Relaxed structures: TiN(001) on HfSiO4(100) (zircon structure)

The metal film is strained to fit the substrate, and the learned potential PET-MAD placed it. DFT then relaxed the substrate's upper half and the film's two nearest planes, with the rest of the film rigid.

The substrate's slab alone (12 Hf, 48 O and 12 Si atoms), relaxed in r2SCAN+rVV10:
72
Lattice="5.9641 6.5666 0 -5.9641 6.5666 0 0 0 28.6704" pbc="T T F"
O -2.481 4.925 5.5
O 3.483 4.925 5.5
O -3.484 8.208 5.5
O 2.48 8.208 5.5
O -1.126 2.825 6.553
O 1.126 3.742 6.553
Si -3.69 4.925 6.557
Si 2.274 4.925 6.557
O -4.838 6.108 6.553
O 1.126 6.108 6.553
O -1.126 7.025 6.553
O 4.838 7.025 6.553
Si -2.275 8.208 6.557
Si 3.689 8.208 6.557
O -1.126 9.391 6.553
O 1.126 10.308 6.553
Hf 0.808 1.641 6.723
Hf -0.808 4.925 6.723
Hf 0.808 8.208 6.723
Hf -0.808 11.491 6.723
O -2.705 4.925 7.901
O 3.259 4.925 7.901
O -3.259 8.208 7.901
O 2.705 8.208 7.901
O 0.346 1.642 8.747
O -0.346 4.925 8.747
O 0.346 8.208 8.747
O -0.347 11.492 8.747
Si -0.745 1.642 9.956
O -1.82 2.856 9.956
O 1.82 3.711 9.956
Hf -2.236 4.925 9.956
Si 0.746 4.925 9.956
Hf 3.728 4.925 9.956
O -4.144 6.139 9.956
O 1.82 6.139 9.956
O -1.82 6.994 9.956
O 4.144 6.994 9.956
Hf -3.727 8.208 9.956
Si -0.745 8.208 9.956
Hf 2.237 8.208 9.956
O -1.82 9.423 9.956
O 1.82 10.277 9.956
Si 0.746 11.492 9.956
O 0.346 1.642 11.165
O -0.347 4.925 11.165
O 0.347 8.208 11.165
O -0.347 11.492 11.165
O -2.705 4.925 12.011
O 3.259 4.925 12.011
O -3.259 8.208 12.011
O 2.705 8.208 12.011
Hf 0.808 1.642 13.189
Hf -0.808 4.925 13.189
Hf 0.808 8.208 13.189
Hf -0.808 11.492 13.189
O -1.126 2.825 13.358
O 1.125 3.742 13.358
Si -3.69 4.925 13.354
Si 2.274 4.925 13.354
O -4.839 6.108 13.359
O 1.125 6.108 13.359
O -1.126 7.025 13.359
O 4.838 7.025 13.359
Si -2.275 8.208 13.354
Si 3.689 8.208 13.354
O -1.126 9.391 13.358
O 1.125 10.308 13.358
O -2.481 4.925 14.411
O 3.483 4.925 14.411
O -3.484 8.208 14.411
O 2.48 8.208 14.411

The strained film alone (36 N and 36 Ti atoms), relaxed in r2SCAN+rVV10:
72
Lattice="5.9641 6.5666 0 -5.9641 6.5666 0 0 0 28.6704" pbc="T T F"
N 0.146 0.379 16.515
N -1.842 2.568 16.515
N 2.134 2.568 16.515
N -3.83 4.757 16.515
N 0.146 4.757 16.515
N 4.122 4.757 16.515
N -1.842 6.946 16.515
N 2.134 6.946 16.515
N 0.146 9.134 16.515
Ti 0.146 2.568 16.683
Ti -1.842 4.757 16.683
Ti 2.134 4.757 16.683
Ti -3.83 6.946 16.683
Ti 0.146 6.946 16.683
Ti 4.122 6.946 16.683
Ti -1.842 9.135 16.683
Ti 2.134 9.135 16.683
Ti 0.146 11.324 16.683
Ti 0.146 0.38 18.695
Ti -1.842 2.569 18.695
N 0.146 2.569 18.696
Ti 2.134 2.569 18.695
Ti -3.83 4.758 18.695
N -1.842 4.757 18.696
Ti 0.146 4.758 18.695
N 2.134 4.757 18.696
Ti 4.122 4.758 18.695
N -3.83 6.946 18.696
Ti -1.842 6.947 18.695
N 0.146 6.946 18.696
Ti 2.134 6.947 18.695
N 4.122 6.946 18.696
N -1.842 9.135 18.696
Ti 0.146 9.136 18.695
N 2.134 9.135 18.696
N 0.146 11.324 18.696
N 0.146 0.378 20.839
N -1.842 2.567 20.839
Ti 0.146 2.567 20.839
N 2.134 2.567 20.839
N -3.83 4.755 20.839
Ti -1.842 4.755 20.839
N 0.146 4.755 20.839
Ti 2.134 4.755 20.839
N 4.122 4.755 20.839
Ti -3.83 6.944 20.839
N -1.842 6.944 20.839
Ti 0.146 6.944 20.839
N 2.134 6.944 20.839
Ti 4.122 6.944 20.839
Ti -1.842 9.133 20.839
N 0.146 9.133 20.839
Ti 2.134 9.133 20.839
Ti 0.146 11.322 20.839
Ti 0.146 0.378 22.952
Ti -1.842 2.566 22.952
N 0.146 2.567 22.952
Ti 2.134 2.566 22.952
Ti -3.83 4.755 22.952
N -1.842 4.755 22.952
Ti 0.146 4.755 22.952
N 2.134 4.755 22.952
Ti 4.122 4.755 22.952
N -3.83 6.944 22.952
Ti -1.842 6.944 22.952
N 0.146 6.944 22.952
Ti 2.134 6.944 22.952
N 4.122 6.944 22.952
N -1.842 9.133 22.952
Ti 0.146 9.133 22.952
N 2.134 9.133 22.952
N 0.146 11.322 22.952
